Relaxed surfaces of SrF2 (P-62m)

Miller indices refer to the conventional cell with roughly a = 6.4 Å, c = 3.7 Å. A slab's termination, or an adsorbate's site, needn't be the most stable one. Unless it was free, the lattice is the bulk crystal's, which may come from another functional.

A (10-10) slab (18 F and 9 Sr atoms), relaxed in r2SCAN:
27
Lattice="3.7086 0 0 0 6.3837 0 0 0 31.0249" pbc="T T F"
F 1.854 1.281 7.657
Sr 0 0.057 8.295
F 0 4.101 8.453
Sr 1.854 3.247 9.883
F 0 1.626 10.042
F 1.854 5.853 10.045
F 0 4.058 11.362
Sr 0 0.037 11.871
F 1.854 1.917 12.28
F 1.854 5.113 13.231
Sr 0 3.232 13.652
F 0 0.865 14.108
Sr 1.854 0.04 15.512
F 1.854 2.679 15.512
F 0 4.78 15.512
F 0 0.865 16.917
Sr 0 3.232 17.373
F 1.854 5.113 17.794
F 1.854 1.917 18.745
Sr 0 0.037 19.154
F 0 4.058 19.663
F 0 1.626 20.983
F 1.854 5.853 20.98
Sr 1.854 3.247 21.142
F 0 4.101 22.572
Sr 0 0.057 22.729
F 1.854 1.281 23.368

A (11-20) slab (24 F and 12 Sr atoms), relaxed in r2SCAN with the first 15 atoms held:
36
Lattice="3.7086 0 0 0 11.0569 0 0 0 27.8466" pbc="T T F"
F 0 1.42 11.624
F 0 9.637 11.624
Sr 1.854 0 12.444
Sr 0 3.686 12.444
Sr 0 7.371 12.444
F 1.854 5.528 12.999
F 1.854 2.284 13.763
F 1.854 8.773 13.763
F 0 0 14.084
F 0 4.109 14.816
F 0 6.948 14.816
Sr 0 1.843 15.636
Sr 1.854 5.528 15.636
Sr 0 9.214 15.636
F 1.854 0 16.191
F 0 0 7.827
F 0 4.019 8.388
F 0 7.038 8.388
Sr 1.854 5.528 9.156
Sr 0 1.801 9.274
Sr 0 9.256 9.274
F 1.854 0 9.894
F 1.854 3.204 10.523
F 1.854 7.853 10.523
F 0 5.528 10.858
F 1.854 3.2 16.907
F 1.854 7.857 16.907
F 0 5.528 17.305
F 0 1.349 18.016
F 0 9.708 18.016
Sr 1.854 0 18.743
Sr 0 3.66 18.876
Sr 0 7.397 18.876
F 1.854 5.528 19.43
F 1.854 2.346 19.817
F 1.854 8.711 19.817

A (10-11) slab (48 F and 24 Sr atoms), relaxed in r2SCAN:
72
Lattice="6.3837 0 0 0 13.3143 0 0 0 27.7194" pbc="T T F"
F 1.668 13.17 7.71
F 1.236 3.107 8.22
F 4.353 9.594 8.252
F 2.627 5.558 8.409
F 5.54 12.161 8.487
Sr 3.228 11.917 8.786
Sr 0.268 5.186 8.873
Sr 0.116 0.966 9.125
Sr 3.181 7.75 9.301
F 0.603 7.582 9.352
F 3.827 0.986 9.462
Sr 3.143 3.421 9.674
Sr 6.216 10.258 9.717
F 5.508 3.301 9.817
F 2.199 9.926 9.882
F 4.688 5.941 10.356
F 1.305 12.444 10.586
F 1.604 2.013 10.812
F 4.773 8.743 10.873
F 1.404 4.95 11.003
F 4.469 11.618 11.107
F 5.587 0.88 11.553
F 2.385 7.542 11.578
Sr 3.201 0.527 11.85
Sr 6.373 7.254 11.855
F 3.742 3.123 12.251
Sr 6.35 3.074 12.262
Sr 3.123 9.792 12.345
F 0.539 9.746 12.379
Sr 3.182 5.624 12.806
Sr 6.363 12.326 12.822
F 5.556 5.308 13.004
F 2.338 11.97 13.139
F 1.306 1.209 13.609
F 4.488 7.857 13.616
F 1.606 4.126 13.826
F 4.798 10.796 13.894
F 4.498 0.398 14.111
F 1.297 7.064 14.103
F 5.53 2.952 14.581
F 2.365 9.613 14.715
Sr 3.171 2.595 14.898
Sr 6.373 9.297 14.914
F 3.731 5.176 15.34
Sr 6.315 5.129 15.375
F 0.551 11.798 15.468
Sr 3.158 11.847 15.457
Sr 0.009 1.08 15.869
Sr 3.181 7.667 15.864
F 5.577 7.38 16.142
F 2.395 0.727 16.167
F 1.277 3.303 16.612
F 4.596 9.972 16.717
F 1.581 6.179 16.847
F 4.796 12.908 16.908
F 4.497 2.477 17.133
F 1.496 8.981 17.363
F 5.391 4.995 17.838
F 2.316 11.62 17.902
Sr 3.024 4.663 18.002
Sr 6.335 11.5 18.045
F 0.635 0.621 18.258
Sr 6.373 7.172 18.418
F 3.795 7.34 18.367
Sr 3.308 0.641 18.594
Sr 3.46 9.735 18.847
Sr 0.036 3.005 18.934
F 2.348 2.76 19.233
F 5.819 9.363 19.311
F 1.161 5.327 19.468
F 4.428 11.814 19.499
F 4.86 1.752 20.009

A (21-30) slab (30 F and 15 Sr atoms), relaxed in r2SCAN with the first 18 atoms held:
45
Lattice="3.7086 0 0 0 16.8897 0 0 0 26.5581" pbc="T T F"
Sr 0 14.477 11.559
F 1.854 3.698 11.726
F 0 8.478 11.879
Sr 0 10.858 12.256
F 0 5.689 12.416
F 0 1.516 12.473
F 1.854 12.772 12.452
F 1.854 16.103 12.589
Sr 1.854 7.238 12.952
Sr 0 3.619 13.649
F 1.854 9.73 13.816
F 0 14.51 13.969
Sr 0 0 14.345
F 1.854 1.914 14.542
F 0 11.721 14.505
F 0 7.548 14.562
F 1.854 5.245 14.679
Sr 1.854 13.271 15.042
F 0 13.283 7.609
F 1.854 0.034 7.986
F 0 10.374 8.181
Sr 0 15.572 8.202
F 0 6.375 8.398
Sr 1.854 11.967 8.698
Sr 0 8.402 9.503
F 0 2.589 9.743
F 1.854 14.47 9.695
Sr 0 4.912 10.179
F 0 12.336 10.339
F 0 16.576 10.348
F 1.854 6.73 10.44
F 1.854 9.992 10.418
Sr 1.854 1.29 10.747
Sr 0 9.698 15.791
F 1.854 15.929 15.879
F 0 3.646 16.053
Sr 0 6.087 16.49
F 1.854 11.002 16.511
F 0 1.057 16.633
F 1.854 7.826 16.72
F 0 13.795 16.712
Sr 1.854 2.545 17.011
F 1.854 4.877 17.699
Sr 0 15.857 17.712
F 1.854 0.1 18.652
